Relaxed structures: P-3m1 TiTe2(0001) on Im-3m W(110)

7 cells of TiTe2(0001) on 12 of W(110), with [1-100] along [001]; the film is strained by +1.2% and −3.6% in the plane and +1.6% along its normal. The learned potential PET-MAD placed the film on the substrate, for up to three pairs of terminations. DFT then relaxed up to 6 Å on each side of the interface, with the rest of the substrate held and the rest of the film rigid, and the same atoms of each slab alone.

The interface (28 Te, 14 Ti and 72 W atoms), relaxed in r2SCAN+rVV10:
114
Lattice="3.6475 5.1584 0 -12.7663 5.1584 0 0 0 38.4" pbc="T T F"
W -1.823 1.292 7.377
W 0.913 1.292 7.377
W -8.206 3.872 7.377
W -5.47 3.872 7.377
W -2.735 3.872 7.377
W 0.001 3.872 7.377
W 2.737 3.872 7.377
W -9.118 6.451 7.377
W -6.382 6.451 7.377
W -3.647 6.451 7.377
W -0.911 6.451 7.377
W -7.294 9.03 7.377
W 0.001 0.001 9.528
W -6.382 2.581 9.528
W -3.646 2.58 9.528
W -0.911 2.58 9.528
W 1.825 2.581 9.528
W -10.03 5.16 9.528
W -7.294 5.16 9.528
W -4.558 5.16 9.528
W -1.822 5.16 9.528
W 0.913 5.16 9.528
W -8.206 7.739 9.528
W -5.47 7.739 9.528
W -1.824 1.29 11.756
W 0.912 1.29 11.756
W -8.207 3.869 11.756
W -5.471 3.869 11.756
W -2.736 3.869 11.756
W 0 3.869 11.756
W 2.736 3.869 11.756
W -9.119 6.448 11.756
W -6.383 6.448 11.756
W -3.647 6.448 11.756
W -0.912 6.448 11.756
W -7.295 9.027 11.756
W -3.651 2.581 13.989
W -0.915 2.578 13.992
W 1.824 2.579 13.996
W -10.031 5.154 13.993
W -7.297 5.159 13.994
W -4.562 5.155 13.997
W -1.823 5.159 13.996
W 0.91 5.157 13.989
W -8.207 7.733 13.993
W -5.468 7.734 13.991
W -2.739 7.735 13.996
W -9.117 10.315 13.987
W -1.823 1.287 16.205
W -8.207 3.868 16.224
W -5.47 3.864 16.244
W -2.736 3.873 16.227
W -0.003 3.857 16.236
W -9.129 6.442 16.245
W -6.38 6.44 16.215
W -0.919 6.447 16.217
W -11.849 6.451 16.233
W -10.033 9.018 16.216
W -7.297 9.028 16.219
W -3.649 6.444 16.25
W -3.637 2.567 18.398
W -0.916 2.57 18.42
W -10.037 5.148 18.448
W 0.909 5.146 18.363
W -7.295 5.165 18.381
W -1.804 5.155 18.405
W 3.641 5.154 18.404
W -8.225 7.721 18.385
W -5.485 7.741 18.388
W -2.753 7.718 18.445
W 1.819 2.588 18.451
W -4.567 5.136 18.462
Te 0.276 3.801 20.745
Te -9.437 6.838 20.797
Te -6.262 4.638 20.909
Te -2.808 6.066 20.876
Te -5.982 8.245 21.021
Te -0.058 0.093 21.107
Te -3.175 2.345 21.066
Ti -1.007 2.093 22.738
Ti -4.087 4.379 22.711
Ti -10.6 5.049 22.716
Ti -3.793 8.035 22.72
Ti 2.382 3.529 22.821
Ti -0.758 5.798 22.805
Ti -7.217 6.52 22.773
Te 1.151 1.794 24.439
Te -5.316 2.6 24.414
Te -1.978 4.041 24.429
Te -8.449 4.767 24.413
Te 1.416 5.505 24.43
Te -5.072 6.29 24.402
Te -8.2 8.459 24.417
Te -0.075 0.058 27.678
Te -3.201 2.269 27.678
Te 0.186 3.742 27.678
Te -6.328 4.479 27.678
Te -2.941 5.953 27.678
Te -9.454 6.69 27.678
Te -6.067 8.164 27.678
Ti -1.044 1.994 29.401
Ti 2.343 3.468 29.401
Ti -4.17 4.205 29.401
Ti -10.684 4.942 29.401
Ti -0.784 5.678 29.401
Ti -7.297 6.415 29.401
Ti -3.91 7.889 29.401
Te 1.11 1.734 31.133
Te -5.403 2.471 31.133
Te -2.016 3.945 31.133
Te -8.53 4.682 31.133
Te 1.371 5.419 31.133
Te -5.143 6.156 31.133
Te -8.269 8.367 31.133

The strained slab of P-3m1 TiTe2(0001) alone (28 Te and 14 Ti atoms), relaxed in r2SCAN+rVV10:
42
Lattice="3.6475 5.1584 0 -12.7663 5.1584 0 0 0 24" pbc="T T F"
Te -0.017 0.129 6.916
Te -3.143 2.34 6.917
Te 0.244 3.814 6.917
Te -6.27 4.55 6.916
Te -2.883 6.024 6.916
Te -9.396 6.761 6.916
Te -6.009 8.235 6.916
Ti 2.395 3.547 8.649
Ti -4.119 4.284 8.649
Ti -10.632 5.021 8.649
Ti -0.732 5.757 8.649
Ti -7.245 6.495 8.649
Ti -3.858 7.969 8.65
Ti -0.993 2.073 8.65
Te 1.164 1.802 10.36
Te -5.35 2.539 10.361
Te -1.963 4.013 10.361
Te -8.476 4.75 10.361
Te 1.424 5.487 10.361
Te -5.089 6.224 10.361
Te -8.216 8.434 10.36
Te -0.081 0.042 13.603
Te -3.208 2.253 13.603
Te 0.179 3.727 13.603
Te -6.334 4.463 13.603
Te -2.947 5.937 13.603
Te -9.461 6.674 13.603
Te -6.074 8.148 13.603
Ti -1.051 1.978 15.326
Ti 2.336 3.452 15.326
Ti -4.177 4.189 15.326
Ti -10.691 4.926 15.326
Ti -0.79 5.662 15.326
Ti -7.304 6.399 15.326
Ti -3.917 7.873 15.326
Te 1.103 1.719 17.058
Te -5.41 2.455 17.058
Te -2.023 3.929 17.058
Te -8.537 4.666 17.058
Te 1.364 5.403 17.058
Te -5.149 6.14 17.058
Te -8.276 8.351 17.058
